Relaxed structures: amorphous In64Al24Zn12 oxide

A learned potential made each cell by melting and quenching, and DFT then relaxed it at 0 K.

A cell of the glass, with its volume free (Al10In26O59Zn5), relaxed in r2SCAN+rVV10:
100
Lattice="10.7818 0 0 0 10.7818 0 0 0 10.7818" pbc="T T T"
O 4.288 0.982 0.111
In 8.961 3.83 0.165
In 8.588 9.62 0.166
O 10.253 5.436 0.305
O 5.014 6.966 0.382
O 7.22 4.816 0.645
O 2.484 5.52 0.555
In 0.265 1.139 0.819
O 4.53 3.688 0.754
O 2.434 8.907 1.015
Zn 3.101 0.145 1.413
O 6.77 1.76 1.41
O 9.508 2.323 1.354
In 2.525 3.498 1.525
In 6.832 6.802 1.484
Zn 3.274 7.142 1.519
Al 0.724 8.628 1.497
In 6.146 10.514 1.845
O 1.924 1.56 2.088
In 6.193 3.68 2.119
O 0.24 10.183 2.087
O 8.295 10.265 2.232
O 0.664 7.272 2.561
O 0.565 3.932 2.661
In 10.262 5.583 2.844
O 8.464 6.69 2.926
O 6.257 8.503 2.855
O 4.371 10.565 2.916
In 8.674 1.576 3.067
O 5.859 5.586 3.108
O 3.322 6.935 3.477
O 2.85 3.623 3.596
O 7.889 3.585 3.575
In 8.266 8.748 3.749
O 5.328 3.006 3.87
Al 1.219 2.83 4.007
O 10.508 1.648 4.097
In 0.749 10.603 4.099
In 4.122 5.094 4.213
In 4.471 8.673 4.23
In 4.208 1.313 4.388
In 7.472 5.46 4.468
O 7.353 1.084 4.576
In 1.255 7.389 4.637
O 10.171 8.987 4.63
O 2.284 9.185 4.688
O 2.233 1.287 4.849
Al 6.736 2.696 4.976
O 10.414 6.078 5.045
O 0.816 3.515 5.609
O 5.346 7.328 5.625
O 7.549 9.244 5.657
O 4.532 10.265 5.728
O 8.001 6.752 5.925
O 5.493 1.909 6.084
O 7.169 4.038 6.058
O 4.08 4.529 6.212
Zn 0.097 1.937 6.331
O 2.098 6.423 6.33
O 0.469 0.036 6.376
Zn 2.021 4.479 6.633
Al 9.587 6.403 6.586
In 9.518 9.683 6.588
In 2.539 10.322 6.556
In 6.476 0.105 6.709
Al 6.76 7.828 6.652
Zn 4.643 6.187 7.044
O 8.499 0.591 7.389
In 4.347 2.814 7.514
O 9.83 7.885 7.569
O 1.768 8.745 7.811
O 6.474 9.103 7.861
In 7.323 4.629 8.036
O 9.257 5.378 8.047
Al 2.094 7.03 7.96
O 2.973 1.079 8.052
O 6.371 6.549 8.066
O 10.756 2.154 8.288
O 2.571 3.615 8.372
O 5.588 1.114 8.566
Al 9.191 1.465 8.742
O 3.664 6.622 8.663
O 5.525 3.901 8.947
Al 1.611 2.177 9.023
O 0.975 6.222 9.048
Al 4.159 0.348 9.271
O 8.093 2.818 9.301
O 3.883 9.438 9.319
In 9.726 6.946 9.512
In 5.643 8.265 9.536
In 1.788 9.386 9.753
O 9.54 0.406 10.098
O 1.605 0.642 10.094
In 4.305 5.229 10.097
In 6.016 2.218 10.297
Al 1.074 5.051 10.355
O 1.177 3.263 10.505
O 8.032 7.607 10.613
O 10.723 8.553 10.667
O 6.505 9.848 10.723

A cell of the glass, with its volume free (Al10In26O59Zn5), relaxed in r2SCAN+rVV10:
100
Lattice="10.716 0 0 0 10.716 0 0 0 10.716" pbc="T T T"
O 3.212 2.987 0.235
O 1.332 5.719 0.362
In 8.916 7.819 0.396
O 4.367 5.879 0.538
Al 1.643 2.23 0.588
O 5.988 3.234 0.552
O 9.223 9.8 0.778
O 5.897 0.412 0.943
O 1.197 0.556 1.005
O 8.486 1.717 1.021
O 4.173 9.179 1.398
In 2.905 4.733 1.566
Al 0.721 6.667 1.708
In 5.312 7.415 1.741
In 4.778 2.151 1.838
O 1.381 8.311 1.759
O 6.742 5.755 1.898
O 9.702 6.643 1.938
O 7.288 8.309 1.967
In 7.64 10.385 1.956
O 1.343 3.057 2.127
O 3.403 0.9 2.785
In 8.445 2.707 2.831
O 1.605 5.696 2.911
Al 4.049 10.014 2.94
O 3.97 3.66 3.125
In 1.264 1.332 3.306
O 6.369 2.458 3.307
In 8.111 6.756 3.334
O 4.499 6.383 3.374
Al 1.411 8.863 3.455
In 5.807 4.661 3.607
O 8.342 0.584 3.654
O 0.422 10.25 3.666
O 5.565 9.974 3.839
Zn 0.694 4.283 3.882
O 7.954 4.638 3.962
O 3.105 8.962 3.963
O 10.107 2.878 4.08
In 2.807 6.483 4.543
O 0.968 7.575 4.527
Zn 9.541 10.154 4.709
In 6.548 0.901 4.778
O 9.114 8.132 4.764
O 6.652 7.188 4.998
O 1.861 1.659 5.258
In 3.553 2.861 5.259
O 2.244 4.544 5.315
O 10.377 5.436 5.511
In 4.941 8.81 5.52
In 8.938 3.87 5.726
O 5.23 4.271 5.696
Al 10.415 7.216 5.728
O 4.986 1.501 6.029
O 7.396 9.96 5.954
Al 7.737 8.179 6.061
O 7.743 2.148 6.181
O 3.901 7.073 6.251
O 10.172 10.59 6.569
In 5.751 6.019 6.767
Zn 6.189 3.061 6.944
O 3.671 9.761 6.89
In 1.05 4.746 7.005
O 7.696 5.008 7.127
O 9.012 7.37 7.094
O 0.863 7.593 7.109
In 1.008 1.242 7.156
O 10.484 3.047 7.197
O 6.342 8.045 7.335
In 8.301 0.493 7.399
Zn 2.668 8.226 7.409
O 2.793 2.277 7.747
In 4.287 0.675 7.997
In 10.311 8.912 8.175
Al 8.588 6.025 8.375
O 5.44 2.483 8.633
O 2.275 5.219 8.578
O 10.379 5.541 8.593
O 5.152 5.395 8.749
O 8.411 9.584 8.733
Al 6.819 8.731 8.92
In 3.72 3.737 9.021
O 0.674 10.543 8.999
O 8.631 1.69 9.067
O 6.054 10.519 9.081
In 9.737 3.537 9.174
O 2.481 7.784 9.368
Al 1.136 6.426 9.461
O 7.729 7.171 9.519
Zn 4.158 6.912 9.577
O 8.205 4.72 9.72
O 3.497 10.635 9.907
O 0.019 7.829 9.978
In 6.83 1.725 10.141
O 0.453 2.499 10.086
O 5.528 8.302 10.145
In 10.03 0.691 10.527
In 6.399 5.136 10.595
Al 4.953 9.948 10.607
In 1.861 9.473 10.654

A cell of the glass, with its volume free (Al10In26O59Zn5), relaxed in r2SCAN+rVV10:
100
Lattice="10.74 0 0 0 10.74 0 0 0 10.74" pbc="T T T"
Al 2.23 2.412 0.135
Al 10.732 10.236 0.058
Zn 4.422 4.507 0.222
O 9.026 6.582 0.446
Al 8.972 1.842 0.491
O 1.331 9.002 0.521
In 1.556 6.944 0.666
In 5.714 1.87 0.777
In 3.02 10.114 0.9
In 7.439 5.208 1.058
O 3.495 5.967 1.097
O 6.881 9.35 1.087
Al 4.762 7.28 1.311
Zn 8.307 8.09 1.354
O 0.733 5.073 1.456
O 9.686 9.706 1.524
O 7.624 1.59 1.641
O 10.171 2.199 1.697
O 4.504 0.529 1.758
O 2.399 2.868 1.837
O 5.813 3.78 1.787
O 6.204 6.75 2.173
O 3.676 8.366 2.166
Zn 2.619 4.652 2.426
O 1.033 7.39 2.695
In 7.844 10.408 2.677
O 8.515 4.844 2.823
Zn 0.326 9.215 2.753
O 1.674 10.631 2.873
In 1.005 1.888 3.006
In 10.509 5.477 3.234
In 8.762 2.738 3.268
Al 2.671 7.538 3.371
O 8.021 8.254 3.423
Al 4.715 0.758 3.455
Al 5.691 3.687 3.562
O 4.439 2.498 3.845
O 3.044 5.878 3.843
O 6.228 0.069 3.961
Al 6.642 7.061 3.956
O 10.644 3.441 4.107
O 8.933 0.861 4.233
O 5.855 5.289 4.342
O 7.015 2.918 4.466
O 3.603 0.142 4.616
O 2.66 8.549 4.754
Al 1.867 10.348 4.757
O 0.245 9.447 4.854
O 10.635 6.531 4.973
O 1.519 1.446 5.064
O 5.428 7.836 5.105
In 9.264 8.316 5.144
Zn 7.459 4.675 5.388
O 7.815 6.654 5.487
In 7.235 0.912 5.634
In 4.223 5.952 5.63
In 3.515 2.109 5.754
In 4.41 9.541 5.986
In 10.601 2.367 6.07
In 1.286 8.048 6.326
O 8.031 9.605 6.321
O 8.854 3.807 6.359
O 3.76 4.08 6.364
O 5.228 0.839 6.558
In 10.062 5.519 6.734
O 2.318 9.897 6.743
O 0.764 4.08 6.908
O 2.804 6.829 7.049
In 6.928 7.888 7.054
O 10.129 7.64 7.169
O 5.688 6.198 7.447
O 0.055 0.928 7.529
O 8.101 1.435 7.45
O 2.913 1.966 7.82
O 5.234 8.911 7.836
In 2.415 4.096 8.058
In 9.126 10.503 8.149
O 6.058 3.328 8.188
In 8.133 3.302 8.352
In 1.795 0.22 8.483
In 4.848 1.48 8.55
Al 5.547 4.914 8.619
O 9.136 5.3 8.638
In 4.005 7.337 8.629
O 7.862 8.62 8.896
O 3.839 5.204 9.092
O 10.694 9.408 9.167
In 9.669 7.479 9.262
O 0.764 6.406 9.593
O 3.667 10.483 9.577
O 6.364 0.861 9.814
O 1.36 3.496 9.821
In 6.128 9.52 9.9
O 9.406 0.591 10.163
O 6.164 5.258 10.219
In 10.452 4.665 10.332
O 3.994 2.631 10.42
O 4.776 7.956 10.424
O 8.655 3.416 10.463
O 1.429 0.801 10.724

A cell of the glass, with its volume free (Al10In26O59Zn5), relaxed in r2SCAN+rVV10:
100
Lattice="10.8384 0 0 0 10.8384 0 0 0 10.8384" pbc="T T T"
O 0.601 5.655 0.006
O 0.073 8.659 0.308
O 6.902 0.894 0.572
In 2.592 1.702 0.724
O 4.595 9.352 0.704
O 9.757 0.536 0.886
In 2.639 5.798 0.901
O 7.765 8.458 0.898
O 4.544 2.032 1.232
O 9.017 3.706 1.267
O 2.037 10.598 1.422
Zn 9.589 8.195 1.546
In 5.332 3.985 1.717
In 5.887 7.77 1.714
O 1.285 2.872 1.757
In 10.437 5.163 1.776
Zn 10.188 2.31 2.025
O 6.545 5.692 1.959
Al 3.377 9.399 2.081
O 3.869 7.53 2.33
In 5.915 0.825 2.377
O 3.572 4.678 2.443
Zn 8.811 10.545 2.353
O 9.34 6.637 2.745
O 1.459 6.115 2.818
O 6.395 2.787 3.051
O 4.434 10.439 3.125
Al 7.688 6.183 3.167
O 10.064 9.169 3.259
In 1.872 3.981 3.422
In 0.879 10.517 3.412
O 10.032 1.015 3.533
O 10.518 3.9 3.469
O 2.187 8.895 3.453
Al 2.683 7.194 3.617
O 6.917 7.731 3.596
O 7.342 10.527 3.611
O 7.956 4.951 4.407
Al 6.744 3.618 4.513
O 2.106 0.824 4.595
In 10.121 7.629 4.673
Al 7.123 9.034 4.852
In 8.7 0.937 5.095
In 4.069 10.705 5.123
O 3.099 6.687 5.251
O 3.933 2.553 5.441
O 1.448 3.654 5.424
In 9.993 4.079 5.464
O 5.667 4.63 5.475
O 7.281 2.364 5.575
O 5.526 9.027 5.627
Al 2.274 2.127 5.736
O 10.819 6.001 5.653
O 8.235 7.725 5.761
O 7.93 10.202 6.127
O 10.816 9.051 6.176
In 7.133 6.003 6.266
O 2.838 9.472 6.36
O 9.739 2.187 6.551
Al 4.69 3.639 6.564
In 1.829 5.519 6.56
In 4.221 7.829 6.763
O 4.814 0.546 6.93
O 8.573 4.713 7.109
Al 1.417 8.866 7.136
O 1.904 1.624 7.377
O 3.433 4.48 7.524
In 9.164 9.1 7.498
In 7.729 2.738 7.601
O 5.663 6.531 7.638
Zn 6.265 10.254 7.554
O 1.883 7.262 7.731
Zn 0.028 1.518 8.028
O 5.743 3.462 8.016
O 0.69 4.347 8.048
In 3.241 0.007 8.177
O 6.935 1.031 8.625
O 4.434 9.073 8.594
O 7.445 9.107 8.648
In 9.86 5.234 8.741
O 9.816 7.382 8.693
O 1.498 9.678 8.751
O 9.88 10.8 8.754
In 2.266 3.243 8.93
In 5.069 5.165 9.181
O 8.753 2.907 9.465
O 3.609 1.52 9.591
In 0.929 7.498 9.681
In 7.643 7.521 9.876
O 0.999 1.753 9.967
In 5.577 1.872 10.028
In 8.437 0.708 10.062
O 8.316 5.573 10.081
Al 4.336 8.302 10.145
O 3.459 4.395 10.333
O 5.563 6.991 10.369
O 2.858 7.409 10.462
In 0.497 10.561 10.487
O 6.266 3.818 10.643
Al 8.038 3.958 10.713

A cell of the glass, with its volume free (Al10In26O59Zn5), relaxed in r2SCAN+rVV10:
100
Lattice="10.8368 0 0 0 10.8368 0 0 0 10.8368" pbc="T T T"
In 9.771 3.224 0.174
In 6.612 5.655 0.239
O 3.24 3.819 0.292
In 2.337 1.83 0.477
O 10.703 5.235 0.475
In 6.758 2.291 0.574
O 10.051 8.178 0.592
In 10.663 10.213 0.698
In 5.953 10.029 0.812
O 7.797 4.059 0.942
O 4.531 8.534 1.11
O 1.698 9.153 1.112
O 8.209 6.649 1.261
Al 8.347 8.475 1.386
In 1.016 7.148 1.497
O 3.632 0.78 1.68
O 0.876 0.908 1.731
O 5.469 5.92 1.939
In 3.788 4.683 2.137
O 9.077 10.014 2.089
O 6.474 0.769 2.225
O 5.308 3.048 2.319
O 9.777 3.057 2.271
Al 5.405 7.596 2.369
O 6.816 8.666 2.379
In 9.122 5.074 2.5
O 2.713 6.39 2.56
In 2.304 10.214 2.796
Al 4.834 1.289 2.862
O 2.296 3.275 2.998
O 10.662 6.39 3.052
In 0.472 2.228 3.357
In 8.145 0.402 3.492
O 4.348 10.473 3.775
O 7.6 5.183 3.932
O 4.929 7.761 4.05
O 1.497 8.516 3.981
In 6.198 3.722 4.234
Al 0.11 7.433 4.433
O 1.536 0.648 4.506
O 4.452 2.04 4.497
Al 3.187 3.255 4.474
O 4.172 4.748 4.473
In 2.999 7.006 4.538
Al 5.371 9.323 4.699
O 7.492 2.121 4.78
O 10.607 3.409 4.892
O 9.611 0.257 4.995
O 9.291 7.653 4.95
O 6.908 10.176 4.984
In 7.785 6.264 5.643
In 3.493 0.51 5.705
O 1.072 6.532 5.672
Zn 0.875 4.618 5.788
Al 0.364 0.245 5.971
Zn 9.178 2.72 5.967
O 2.5 3.371 6.062
In 8.762 9.307 6.061
O 4.35 9.443 6.15
In 6.774 0.93 6.476
O 6.136 4.592 6.483
O 8.888 4.802 6.648
O 3.727 6.802 6.573
O 10.824 9.435 6.627
O 7.152 7.897 6.672
In 4.089 4.786 6.755
O 1.923 0.453 7.009
O 4.88 1.286 7.128
O 10.538 1.572 7.15
Zn 0.776 7.821 7.388
Al 3.919 8.338 7.415
O 7.932 2.248 7.589
O 0.766 4.415 7.837
O 7.868 10.291 7.767
Al 10.016 5.112 7.923
In 1.582 2.377 7.969
In 7.317 4.169 8.21
O 10.287 6.79 8.341
O 2.389 8.548 8.305
O 3.289 4.003 8.517
In 9.192 0.847 8.71
In 7.012 8.404 8.7
Zn 1.651 10.299 8.724
O 4.938 8.652 8.828
Zn 4.613 0.942 8.944
O 9.181 4.327 9.254
O 7.485 6.364 9.254
O 2.763 1.038 9.415
O 10.798 10.631 9.542
O 5.957 3.605 9.772
Al 4.359 4.301 9.844
In 1.496 4.807 9.908
O 4.727 5.986 10.034
O 0.844 2.801 10.085
In 9.42 6.577 10.249
In 3.598 7.789 10.27
O 5.769 0.769 10.369
O 1.913 6.698 10.461
O 8.64 1.523 10.606
O 7.515 8.994 10.647
